Relaxed structures from a DFT study of Sn on N's site in free-standing monolayer h-BN

They can include metastable forms and reference structures, such as a clean host or a free molecule. Learned potentials proposed many of the starting structures, and made any amorphous part.

A slab (B144N143Sn, charge +1), relaxed in r2SCAN+rVV10:
288
Lattice="29.9931 0 0 -14.9966 25.9748 0 0 0 16" pbc="T T F"
N 7.489 23.083 6.743
N 9.986 23.079 6.719
B 8.732 23.801 6.72
B 11.226 23.79 6.735
N 8.734 25.248 6.724
N 11.222 25.239 6.722
B 9.969 25.967 6.738
B 19.985 -0.002 6.826
N 22.489 1.439 6.825
N 24.984 1.435 6.806
N 8.762 3.613 6.829
N 11.257 3.611 6.846
B 7.52 4.34 6.828
B 10.012 4.336 6.83
N 7.514 5.781 6.809
N 10.01 5.778 6.824
B 6.269 6.506 6.821
B 8.765 6.503 6.814
B 11.26 6.5 6.849
N 6.261 7.945 6.817
N 8.76 7.944 6.819
B 5.012 8.666 6.847
B 7.512 8.667 6.82
B 10.01 8.665 6.844
N 7.506 10.107 6.834
B 6.256 10.827 6.847
B 7.495 17.312 6.849
N 7.493 18.756 6.825
N 9.995 18.758 6.842
B 6.241 19.475 6.822
B 8.741 19.473 6.811
N 3.742 20.92 6.849
N 6.241 20.919 6.797
N 8.741 20.918 6.771
N 11.242 20.921 6.813
B 4.99 21.64 6.814
B 7.488 21.638 6.766
B 9.986 21.633 6.763
N 4.991 23.085 6.802
N 12.485 23.085 6.802
B 3.74 23.807 6.832
B 6.236 23.805 6.772
N 6.24 25.25 6.783
N 3.744 25.251 6.839
B 12.443 25.944 6.816
B 7.482 25.971 6.772
B 9.998 0.004 6.918
B 12.496 0.001 6.897
B 14.994 0 6.884
B 17.49 -0.001 6.864
N 7.508 1.45 6.905
N 10.003 1.446 6.877
N 12.5 1.444 6.876
N 14.998 1.443 6.882
N 17.495 1.442 6.88
N 19.993 1.441 6.859
N 27.472 1.412 6.894
B 6.273 2.178 6.918
B 8.761 2.172 6.866
B 11.255 2.168 6.864
B 13.75 2.167 6.877
B 16.246 2.165 6.89
B 18.742 2.164 6.888
B 21.237 2.163 6.872
B 23.73 2.16 6.859
B 26.216 2.154 6.906
N 6.27 3.618 6.867
N 13.753 3.61 6.877
N 16.25 3.608 6.907
N 18.749 3.607 6.924
N 21.249 3.604 6.931
B 5.034 4.349 6.914
B 12.506 4.334 6.862
B 15.002 4.332 6.9
B 17.498 4.33 6.93
N 5.019 5.785 6.858
N 12.507 5.776 6.867
N 15.004 5.775 6.916
B 3.773 6.507 6.901
B 13.756 6.498 6.899
B 16.252 6.496 6.948
N 3.76 7.941 6.882
N 11.258 7.942 6.86
N 13.755 7.941 6.915
B 2.508 8.654 6.94
B 12.507 8.664 6.895
N 2.502 10.093 6.931
N 5.005 10.104 6.856
N 10.006 10.107 6.859
N 12.505 10.106 6.911
B 3.753 10.821 6.892
B 8.757 10.828 6.851
B 11.256 10.828 6.891
B 13.754 10.827 6.947
N 3.749 12.261 6.897
N 6.251 12.267 6.859
N 8.753 12.27 6.863
N 11.253 12.271 6.904
B 2.498 12.981 6.928
B 5 12.986 6.878
B 7.502 12.989 6.862
B 10.003 12.991 6.885
B 12.502 12.991 6.937
N 2.496 14.424 6.925
N 4.997 14.427 6.881
N 7.499 14.431 6.866
N 10.001 14.434 6.89
N 12.501 14.435 6.945
B 1.246 15.145 6.949
B 3.746 15.147 6.899
B 6.247 15.149 6.869
B 8.749 15.151 6.873
B 11.25 15.154 6.915
N 1.244 16.589 6.941
N 3.744 16.59 6.892
N 6.245 16.592 6.861
N 8.747 16.595 6.863
N 11.248 16.598 6.907
B 2.493 17.311 6.91
B 4.994 17.312 6.868
B 9.996 17.314 6.871
B 12.497 17.318 6.937
N -0.007 18.755 6.95
N 2.493 18.755 6.898
N 4.993 18.755 6.851
N 12.496 18.765 6.918
B 1.242 19.477 6.917
B 3.742 19.476 6.865
B 11.242 19.475 6.857
N 1.243 20.921 6.903
N 13.742 20.936 6.949
B -0.007 21.643 6.921
B 2.491 21.642 6.87
B 12.487 21.636 6.852
N -2.507 23.089 6.946
N -0.006 23.087 6.905
N 2.493 23.086 6.86
B -1.255 23.809 6.916
B 1.243 23.808 6.88
B 13.723 23.792 6.907
N -3.753 25.255 6.921
N -1.253 25.253 6.898
N 1.246 25.252 6.875
N 13.709 25.251 6.895
B 7.499 0.009 6.968
N 5.02 1.459 7.013
N 23.752 3.598 6.954
B 19.996 4.328 6.95
B 22.496 4.324 6.973
B 24.998 4.315 7.04
N 2.523 5.782 6.996
N 17.502 5.772 6.958
N 20.002 5.769 6.992
N 22.503 5.763 7.033
B 18.75 6.494 6.989
B 21.249 6.489 7.028
N 1.257 7.92 7.018
N 16.253 7.939 6.969
N 18.752 7.936 7.014
B 15.004 8.662 6.951
B 17.502 8.66 7
B 20.001 8.656 7.041
N 0.003 10.082 7.028
N 15.003 10.105 6.968
N 17.502 10.103 7.016
B 1.252 10.813 6.975
B 16.252 10.826 7
B 18.75 10.824 7.04
N -1.249 12.251 7.031
N 1.249 12.255 6.965
N 13.752 12.271 6.962
N 16.251 12.27 7.015
B -2.499 12.977 7.045
B -0.001 12.978 6.993
B 15.001 12.992 6.996
B 17.499 12.991 7.041
N -2.502 14.421 7.031
N -0.004 14.421 6.982
N 14.999 14.437 7.009
B -3.752 15.147 7.043
B -1.253 15.145 7.002
B 13.749 15.156 6.98
B 16.247 15.157 7.041
N -3.755 16.591 7.036
N -1.256 16.589 6.992
N 13.747 16.602 6.983
B -2.505 17.313 7.01
B -0.006 17.311 6.961
B 14.995 17.322 7.024
N -5.008 18.762 7.047
N -2.507 18.757 7
N 14.993 18.772 7.03
B -3.757 19.481 7.018
B -1.257 19.478 6.968
B 13.743 19.484 6.966
N -3.759 20.926 7.004
N -1.258 20.922 6.953
B -5.007 21.649 7.02
B -2.507 21.645 6.968
B 14.986 21.656 7.042
N -5.008 23.093 6.995
B -6.255 23.817 7.007
B -3.755 23.812 6.954
N -8.758 25.268 7.046
N -6.254 25.26 6.962
B 5 0.021 7.09
B 3.804 2.198 7.14
N 3.79 3.631 7.057
N 26.261 3.579 7.064
B 2.556 4.36 7.131
N 25.008 5.749 7.105
B -3.734 6.463 7.15
B 1.269 6.484 7.068
B 23.751 6.482 7.08
N -3.735 7.904 7.137
N -1.238 7.903 7.119
N 21.252 7.93 7.055
N 23.754 7.921 7.1
B -4.989 8.64 7.114
B -2.49 8.636 7.118
B 0.007 8.642 7.057
B 22.501 8.65 7.08
N -4.991 10.082 7.102
N -2.493 10.078 7.09
N 20.001 10.099 7.053
N 22.501 10.092 7.083
B -6.243 10.813 7.089
B -3.744 10.808 7.089
B -1.247 10.808 7.051
B 21.25 10.82 7.069
N -6.246 12.257 7.08
N -3.747 12.251 7.071
N 18.749 12.268 7.051
N 21.248 12.263 7.071
B -7.496 12.984 7.075
B -4.997 12.98 7.072
B 19.998 12.989 7.065
N -7.5 14.43 7.075
N -5.001 14.424 7.062
N 17.497 14.437 7.055
N 19.995 14.434 7.074
B -8.75 15.155 7.079
B -6.251 15.151 7.068
B 18.745 15.158 7.073
N -8.755 16.602 7.088
N -6.255 16.596 7.068
N 16.244 16.605 7.056
N 18.741 16.605 7.09
B -10.004 17.327 7.098
B -7.504 17.322 7.082
B -5.005 17.317 7.051
B 17.492 17.326 7.085
N -10.01 18.776 7.115
N -7.51 18.769 7.088
N 17.487 18.776 7.106
B -11.259 19.499 7.126
B -8.758 19.493 7.107
B -6.257 19.486 7.066
B 16.239 19.493 7.083
N -8.765 20.941 7.114
N -6.261 20.932 7.058
N 16.233 20.947 7.11
B -10.012 21.665 7.14
B -7.509 21.656 7.08
N -10.021 23.116 7.144
N -7.513 23.101 7.06
N 14.98 23.119 7.068
B -8.758 23.825 7.087
B 28.669 2.067 7.216
B 27.511 4.279 7.206
N -2.474 5.718 7.204
N 0.019 5.732 7.184
B -1.233 6.464 7.172
N -11.269 20.953 7.152
B 17.476 21.674 7.161
N -12.532 23.138 7.217
B -11.265 23.84 7.191
B 16.211 23.851 7.214
N -11.272 25.29 7.203
B 14.874 25.96 7.219
B 2.508 0.062 7.348
N -1.195 3.5 7.336
B 0.058 4.306 7.337
N -13.814 25.355 7.343
N 2.571 1.494 7.434
N 1.329 3.645 7.428
B 1.467 2.292 7.86
Sn -0.075 1.406 9.281

A slab (B81N80Sn, net moment 1 μB), relaxed in rev-vdW-DF2:
162
Lattice="22.5838 0 0 -11.2919 19.5581 0 0 0 16" pbc="T T F"
B 10.036 -0.001 6.603
B 12.545 -0.001 6.593
N 10.038 1.449 6.588
N 12.546 1.448 6.581
B 8.784 2.174 6.629
B 11.292 2.174 6.576
B 13.8 2.174 6.616
N 8.784 3.624 6.626
N 11.293 3.623 6.576
N 13.803 3.623 6.618
B 10.038 4.349 6.598
B 12.548 4.348 6.595
N 10.039 5.798 6.61
N 12.549 5.798 6.609
B 11.294 6.523 6.615
N 11.294 7.972 6.641
N -1.257 16.658 6.639
N 1.253 16.658 6.629
B -0.002 17.383 6.615
B 2.508 17.383 6.644
N -2.511 18.833 6.645
N -0.001 18.832 6.59
N 2.509 18.832 6.624
B 7.527 0.001 6.705
B 15.054 -0.001 6.675
N 7.531 1.45 6.69
N 15.053 1.448 6.667
B 7.531 4.349 6.69
B 15.057 4.347 6.683
N 7.53 5.798 6.69
N 15.058 5.796 6.688
B 8.784 6.522 6.651
B 13.804 6.522 6.65
N 6.275 7.97 6.74
N 8.784 7.972 6.667
N 13.803 7.971 6.668
N 16.313 7.968 6.746
B 7.529 8.695 6.707
B 10.039 8.697 6.666
B 12.548 8.697 6.667
B 15.058 8.694 6.71
N 7.529 10.144 6.722
N 10.039 10.146 6.702
N 12.548 10.146 6.705
N 15.057 10.144 6.728
B 6.273 10.866 6.742
B 8.784 10.87 6.728
B 11.293 10.871 6.727
B 13.802 10.87 6.735
N -1.255 12.308 6.743
N 1.253 12.308 6.738
N 3.763 12.311 6.739
N 6.274 12.316 6.75
B -2.51 13.035 6.732
B -0.001 13.033 6.718
B 2.508 13.034 6.72
B 5.017 13.037 6.741
N -2.511 14.485 6.702
N -0.002 14.483 6.674
N 2.508 14.484 6.687
N 5.018 14.487 6.738
B -3.766 15.212 6.728
B -1.256 15.209 6.67
B 1.253 15.208 6.661
B 3.762 15.21 6.703
N -3.767 16.661 6.72
N 3.763 16.659 6.69
B -2.512 17.384 6.665
B 5.016 17.384 6.748
N 5.016 18.833 6.749
B 6.282 2.176 6.777
B 16.303 2.174 6.752
N 6.279 3.625 6.771
N 16.31 3.622 6.757
N 5.024 5.797 6.835
N 17.566 5.793 6.838
B 6.275 6.521 6.751
B 16.313 6.519 6.754
N -3.761 7.961 6.849
N 3.765 7.965 6.839
B -5.015 8.689 6.786
B 5.019 8.691 6.778
N -5.017 10.139 6.769
N -2.508 10.133 6.811
N 0 10.131 6.829
N 2.508 10.134 6.803
N 5.019 10.14 6.759
B -6.272 10.867 6.752
B -3.762 10.861 6.777
B -1.254 10.858 6.795
B 1.253 10.858 6.791
B 3.762 10.861 6.767
N -6.274 12.317 6.766
N -3.764 12.312 6.752
N 8.784 12.32 6.769
N 11.293 12.321 6.785
N 13.801 12.321 6.781
B -7.529 13.044 6.795
B -5.019 13.039 6.76
B 7.528 13.041 6.775
B 10.038 13.045 6.809
B 12.547 13.046 6.819
N -7.531 14.495 6.842
N -5.021 14.49 6.765
N 7.528 14.491 6.811
B -6.275 15.217 6.82
B 6.272 15.212 6.784
N 6.272 16.662 6.808
B -5.02 17.388 6.789
N -5.02 18.836 6.792
B 5.023 0.005 6.908
B 17.557 0 6.858
N 17.552 1.448 6.853
N 5.034 1.452 6.892
B 5.027 4.349 6.876
B 17.563 4.345 6.866
B -3.761 6.511 6.899
B 3.767 6.516 6.889
N -1.252 7.953 6.935
N 1.254 7.955 6.93
B -2.505 8.682 6.866
B 0.001 8.682 6.902
B 2.508 8.684 6.858
N 10.038 14.495 6.88
N 12.545 14.496 6.896
B -8.784 15.221 6.912
B 8.781 15.216 6.88
B 11.292 15.221 6.945
N -6.277 16.667 6.854
B 7.522 17.386 6.913
B 18.79 2.173 7.025
N 3.783 3.628 7.038
N 18.81 3.621 7.017
N -2.508 5.784 7.015
N 2.515 5.791 7.004
B -1.25 6.503 7.033
B 1.256 6.505 7.028
N -8.786 16.672 7.001
N 8.78 16.665 6.954
B -7.528 17.394 6.966
N -7.527 18.843 7.036
N 7.52 18.834 6.974
B 3.797 2.18 7.07
B 2.524 4.348 7.134
B 20.071 4.337 7.127
N 0.003 5.769 7.132
N 11.29 16.671 7.065
B -10.037 17.395 7.119
B 10.029 17.385 7.083
B 20.045 0.001 7.186
B 2.531 0.016 7.258
N 20.019 1.446 7.264
N 2.573 1.462 7.346
B 0.009 4.326 7.344
N -10.036 18.848 7.313
N 10.021 18.835 7.261
N -1.272 3.609 7.387
N 1.292 3.628 7.412
B 11.271 19.479 7.573
B 21.16 2.194 7.72
B 1.444 2.231 7.823
Sn -0.014 1.485 9.424

A slab (B144N143Sn, net moment 1 μB), relaxed in r2SCAN+rVV10:
288
Lattice="29.9931 0 0 -14.9966 25.9748 0 0 0 16" pbc="T T F"
B 12.498 0 6.636
B 14.997 0 6.622
B 17.496 0 6.625
N 12.498 1.443 6.633
N 14.997 1.443 6.615
N 17.495 1.443 6.612
N 19.994 1.443 6.633
B 13.747 2.165 6.623
B 16.246 2.165 6.61
B 18.745 2.165 6.615
N 13.747 3.608 6.624
N 16.246 3.608 6.606
N 18.745 3.608 6.606
N 21.243 3.608 6.639
B 12.497 4.33 6.642
B 14.996 4.33 6.616
B 17.495 4.33 6.604
B 19.994 4.33 6.617
N 14.996 5.774 6.621
N 17.495 5.773 6.606
N 19.995 5.773 6.614
B 13.747 6.495 6.64
B 16.246 6.495 6.616
B 18.745 6.495 6.61
B 21.245 6.494 6.635
N 16.246 7.939 6.627
N 18.745 7.938 6.617
N 21.245 7.938 6.634
B 14.996 8.66 6.645
B 17.496 8.66 6.627
B 19.995 8.66 6.627
N 17.496 10.104 6.641
N 19.995 10.103 6.636
B 18.746 10.825 6.645
B 21.246 10.823 6.649
N -2.499 23.087 6.648
N 0.001 23.087 6.643
B -1.249 23.809 6.639
B 1.251 23.809 6.641
N -3.748 25.253 6.65
N -1.249 25.252 6.629
N 1.25 25.252 6.626
N 3.75 25.253 6.642
B 7.502 0.001 6.744
B 10 0 6.671
B 19.996 0 6.652
B 22.494 0.001 6.727
N 7.504 1.443 6.745
N 10 1.443 6.671
N 22.49 1.443 6.7
B 8.752 2.165 6.708
B 11.249 2.165 6.652
B 21.242 2.165 6.654
N 8.749 3.608 6.716
N 11.248 3.608 6.657
N 23.74 3.609 6.743
B 9.998 4.33 6.688
B 22.493 4.33 6.678
N 9.998 5.773 6.698
N 12.497 5.773 6.651
N 22.494 5.773 6.666
B 8.748 6.494 6.736
B 11.247 6.495 6.678
B 23.744 6.493 6.708
N 8.748 7.937 6.742
N 11.247 7.938 6.689
N 13.746 7.939 6.652
N 23.745 7.936 6.689
B -4.997 8.654 6.724
B 9.997 8.659 6.718
B 12.497 8.66 6.676
B 22.496 8.658 6.657
N -4.997 10.097 6.706
N 9.997 10.102 6.727
N 12.497 10.103 6.691
N 14.996 10.104 6.662
N 22.496 10.101 6.656
B -6.247 10.82 6.677
B -3.747 10.816 6.73
B 8.747 10.823 6.75
B 11.247 10.825 6.715
B 13.747 10.825 6.685
B 16.246 10.826 6.66
N -6.247 12.264 6.675
N -3.747 12.26 6.712
N 11.247 12.268 6.729
N 13.747 12.269 6.704
N 16.246 12.269 6.681
N 18.745 12.268 6.662
N 21.245 12.267 6.658
B -7.497 12.987 6.668
B -4.997 12.984 6.689
B -2.498 12.982 6.726
B 9.998 12.989 6.746
B 12.497 12.99 6.726
B 14.996 12.991 6.704
B 17.496 12.99 6.682
B 19.996 12.989 6.667
N -7.498 14.43 6.675
N -4.998 14.428 6.684
N -2.498 14.426 6.709
N 0.001 14.425 6.737
N 12.498 14.434 6.747
N 14.997 14.435 6.729
N 17.496 14.434 6.706
N 19.995 14.433 6.684
B -3.748 15.148 6.692
B -1.249 15.147 6.715
B 1.25 15.147 6.738
B -8.748 15.153 6.685
B -6.247 15.151 6.68
B 16.246 15.156 6.732
B 18.746 15.155 6.706
N -8.748 16.597 6.7
N -6.248 16.594 6.683
N -3.748 16.592 6.684
N -1.249 16.591 6.699
N 1.251 16.591 6.719
N 3.75 16.592 6.738
N 18.745 16.599 6.73
B -9.998 17.319 6.725
B -7.498 17.317 6.695
B -4.998 17.315 6.682
B -2.498 17.313 6.686
B 0.001 17.313 6.701
B 2.5 17.314 6.72
B 5 17.315 6.741
N -9.999 18.763 6.748
N -7.499 18.76 6.705
N -4.998 18.758 6.68
N -2.499 18.757 6.676
N 0.001 18.757 6.685
N 2.501 18.757 6.704
N 5 18.759 6.73
B -8.748 19.483 6.733
B -6.248 19.481 6.693
B -3.748 19.479 6.674
B -1.249 19.479 6.673
B 1.251 19.479 6.686
B 3.75 19.48 6.709
B 6.25 19.482 6.743
N -8.749 20.926 6.749
N -6.248 20.924 6.695
N -3.749 20.923 6.667
N -1.249 20.922 6.66
N 1.251 20.922 6.67
N 3.751 20.923 6.694
N 6.251 20.925 6.735
B -7.498 21.646 6.725
B -4.998 21.645 6.678
B -2.498 21.644 6.657
B 0.001 21.644 6.657
B 2.501 21.644 6.673
B 5 21.646 6.706
N -7.498 23.089 6.732
N -4.998 23.088 6.674
N 2.501 23.088 6.655
N 5 23.089 6.689
B -6.247 23.81 6.7
B -3.748 23.809 6.656
B 3.75 23.81 6.661
B 6.25 23.811 6.711
N -6.247 25.253 6.698
N 6.249 25.254 6.689
B 6.258 2.166 6.815
B 23.736 2.167 6.761
N 6.252 3.608 6.825
B 7.5 4.329 6.769
B 24.988 4.331 6.829
N 7.499 5.772 6.774
N 24.991 5.772 6.781
B 6.248 6.492 6.822
B 26.243 6.488 6.832
N -3.748 7.931 6.784
N 6.248 7.934 6.81
B -2.497 8.648 6.816
B 4.996 8.652 6.835
B 7.497 8.657 6.773
N -2.498 10.092 6.775
N 0 10.09 6.833
N 2.497 10.091 6.842
N 4.997 10.096 6.814
N 7.498 10.1 6.77
B -1.249 10.814 6.789
B 1.249 10.814 6.822
B 3.747 10.816 6.817
B 6.247 10.82 6.787
N -1.249 12.258 6.757
N 1.249 12.258 6.787
N 3.748 12.26 6.792
N 6.248 12.263 6.777
N 8.748 12.266 6.753
B 0 12.981 6.761
B 2.499 12.982 6.78
B 4.998 12.984 6.779
B 7.498 12.987 6.765
N 2.5 14.426 6.757
N 4.999 14.428 6.765
N 7.499 14.43 6.763
N 9.998 14.433 6.757
B 3.749 15.149 6.754
B 6.248 15.151 6.761
B 8.748 15.154 6.764
B 11.248 15.155 6.762
B 13.747 15.156 6.753
N 6.25 16.595 6.755
N 8.75 16.597 6.771
N 11.249 16.6 6.783
N 13.748 16.6 6.783
N 16.246 16.6 6.763
B 7.499 17.318 6.763
B 9.999 17.321 6.786
B 12.498 17.322 6.8
B 14.997 17.322 6.793
B 17.496 17.321 6.763
N 7.5 18.762 6.764
N 10 18.765 6.803
N 12.499 18.767 6.834
N 14.997 18.767 6.835
N 17.495 18.766 6.798
B -11.248 19.486 6.79
B 8.75 19.485 6.788
B 11.249 19.488 6.835
B 16.246 19.488 6.843
N -11.248 20.929 6.825
N 8.751 20.929 6.797
B -9.997 21.649 6.801
B 7.5 21.648 6.763
B 10 21.652 6.844
N -9.997 23.092 6.831
N 7.501 23.091 6.757
B -8.746 23.811 6.787
B 8.749 23.814 6.809
N -8.745 25.254 6.798
N 8.748 25.256 6.8
B 5.007 0.001 6.893
B 24.99 0.005 6.893
N 5.013 1.443 6.891
N 24.98 1.445 6.861
B 5.002 4.328 6.913
N -2.504 5.766 6.946
N 5 5.77 6.888
B 3.747 6.485 6.927
N -1.249 7.921 6.893
N 1.247 7.92 6.931
N 3.747 7.928 6.883
B -0.001 8.646 6.889
B 2.496 8.647 6.886
B 13.748 19.489 6.862
N 11.251 20.933 6.869
N 13.749 20.934 6.919
N 16.246 20.933 6.899
B -12.496 21.651 6.892
B 12.499 21.656 6.927
N 10.001 23.096 6.867
B -11.243 23.813 6.927
B 3.778 2.166 7.048
B 26.212 2.171 7.026
N 3.759 3.607 7.041
N 26.227 3.613 6.984
N 2.498 5.76 7.019
B -1.25 6.478 6.983
B 1.245 6.476 7.02
B 14.997 21.655 6.957
N -12.495 23.095 6.959
N 12.5 23.101 6.997
B 11.247 23.819 6.961
N -11.241 25.256 6.99
N 11.246 25.263 7.015
B 2.502 4.321 7.132
B 27.48 4.329 7.082
N -0.003 5.745 7.098
N 14.998 23.101 7.061
B -13.74 23.813 7.082
B 13.746 23.821 7.108
B 2.527 0.003 7.194
B 27.471 0.017 7.227
N 2.553 1.442 7.271
N 27.431 1.456 7.3
B -0.01 4.309 7.314
N -13.732 25.257 7.258
N 13.743 25.269 7.291
N -1.287 3.613 7.37
N 1.264 3.597 7.376
B 15.012 25.892 7.562
B 1.417 2.19 7.726
B 28.549 2.224 7.782
Sn -0.007 1.491 9.396

A slab (B81N80Sn, charge -1), relaxed in rev-vdW-DF2:
162
Lattice="22.5838 0 0 -11.2919 19.5581 0 0 0 16" pbc="T T F"
N 11.292 3.621 6.642
B 10.035 4.344 6.646
B 12.549 4.344 6.645
N 10.036 5.794 6.631
N 12.547 5.794 6.63
B 8.779 6.517 6.64
B 11.292 6.518 6.622
B 13.805 6.517 6.638
N 8.781 7.968 6.621
N 11.292 7.968 6.611
N 13.802 7.968 6.621
B 7.525 8.692 6.628
B 10.036 8.693 6.613
B 12.548 8.693 6.613
B 15.059 8.692 6.627
N -5.017 10.141 6.631
N 5.017 10.141 6.631
N 7.527 10.142 6.618
N 10.037 10.143 6.615
N 12.547 10.143 6.615
N 15.057 10.142 6.619
B -6.271 10.867 6.625
B -3.762 10.864 6.633
B -1.254 10.862 6.644
B 1.254 10.862 6.644
B 3.762 10.864 6.633
B 6.271 10.867 6.624
B 8.782 10.869 6.623
B 11.292 10.87 6.627
B 13.802 10.869 6.625
N -6.273 12.316 6.633
N -3.764 12.315 6.625
N -1.254 12.313 6.623
N 1.254 12.313 6.623
N 3.764 12.315 6.623
N 6.273 12.316 6.631
N 8.782 12.317 6.646
N 13.802 12.317 6.648
B -5.019 13.042 6.637
B -2.509 13.039 6.625
B 0 13.038 6.621
B 2.509 13.039 6.624
B 5.019 13.042 6.635
N -2.51 14.488 6.631
N 0 14.487 6.62
N 2.51 14.488 6.629
B -1.255 15.212 6.63
B 1.255 15.212 6.629
N -1.255 16.661 6.64
N 1.255 16.661 6.639
B 0 17.385 6.642
N 0 18.833 6.648
B 7.52 0 6.723
B 10.035 -0.001 6.66
B 12.549 -0.001 6.659
B 15.064 0 6.718
N 7.526 1.448 6.723
N 10.036 1.448 6.659
N 12.548 1.448 6.658
N 15.058 1.448 6.718
B 8.778 2.171 6.683
B 11.292 2.171 6.652
B 13.806 2.171 6.68
N 8.781 3.62 6.671
N 13.803 3.62 6.668
B 7.522 4.343 6.702
B 15.062 4.343 6.698
N 7.526 5.794 6.674
N 15.058 5.794 6.671
B 6.267 6.516 6.692
B 16.317 6.516 6.689
N -3.762 7.966 6.698
N 3.762 7.966 6.699
N 6.271 7.967 6.652
N 16.313 7.967 6.651
B -5.014 8.689 6.657
B -2.505 8.685 6.697
B 0 8.685 6.723
B 2.505 8.685 6.698
B 5.014 8.689 6.658
N -2.508 10.138 6.65
N 0 10.138 6.663
N 2.508 10.138 6.65
N 11.292 12.317 6.659
B -7.528 13.044 6.659
B 7.528 13.044 6.656
B 10.037 13.046 6.682
B 12.546 13.046 6.683
N -7.528 14.491 6.703
N -5.02 14.49 6.66
N 5.02 14.49 6.656
N 7.529 14.491 6.7
B -6.277 15.219 6.708
B -3.766 15.214 6.657
B 3.766 15.214 6.654
B 6.277 15.219 6.704
N -3.766 16.662 6.682
N 3.766 16.662 6.678
B -5.025 17.389 6.742
B -2.513 17.386 6.666
B 2.513 17.386 6.663
B 5.025 17.389 6.737
N -2.512 18.834 6.677
N 2.512 18.834 6.674
B 6.265 2.171 6.787
B 16.319 2.171 6.781
N 6.272 3.621 6.769
N 16.312 3.621 6.764
B 5.01 4.341 6.835
B 17.574 4.341 6.83
N 5.017 5.794 6.76
N 17.567 5.794 6.756
B -3.757 6.513 6.768
B 3.758 6.513 6.771
N -1.252 7.962 6.751
N 1.252 7.962 6.752
N 10.037 14.49 6.751
N 12.547 14.49 6.753
B -8.784 15.221 6.771
B 8.784 15.221 6.768
B 11.292 15.222 6.824
N -6.277 16.666 6.766
N 6.277 16.666 6.761
N -5.025 18.835 6.773
N 5.025 18.835 6.768
B 5.006 0.002 6.881
B 17.578 0.002 6.875
N 5.019 1.449 6.879
N 17.565 1.449 6.873
N -2.509 5.795 6.863
N 2.509 5.795 6.866
B -1.25 6.507 6.863
B 1.25 6.507 6.865
N -8.782 16.661 6.87
N 8.782 16.661 6.867
B -7.536 17.395 6.875
B 7.536 17.395 6.87
B 3.761 2.169 7.041
B 18.823 2.169 7.035
N 3.77 3.626 6.983
N 18.814 3.626 6.978
B -2.504 4.346 7.031
B 2.504 4.346 7.035
N 0 5.784 6.969
N 11.292 16.653 6.977
B -10.035 17.39 7.035
B 10.035 17.39 7.033
N -7.538 18.839 6.981
N 7.538 18.839 6.976
B 2.5 0.005 7.235
B 20.084 0.005 7.231
B 0 4.336 7.228
N 2.539 1.459 7.314
N 20.044 1.459 7.309
N -1.279 3.644 7.308
N 1.279 3.644 7.31
N -10.031 18.802 7.312
N 10.031 18.802 7.31
B 1.394 2.255 7.806
B 21.189 2.255 7.803
B 11.291 19.396 7.805
Sn -0.002 1.45 9.389
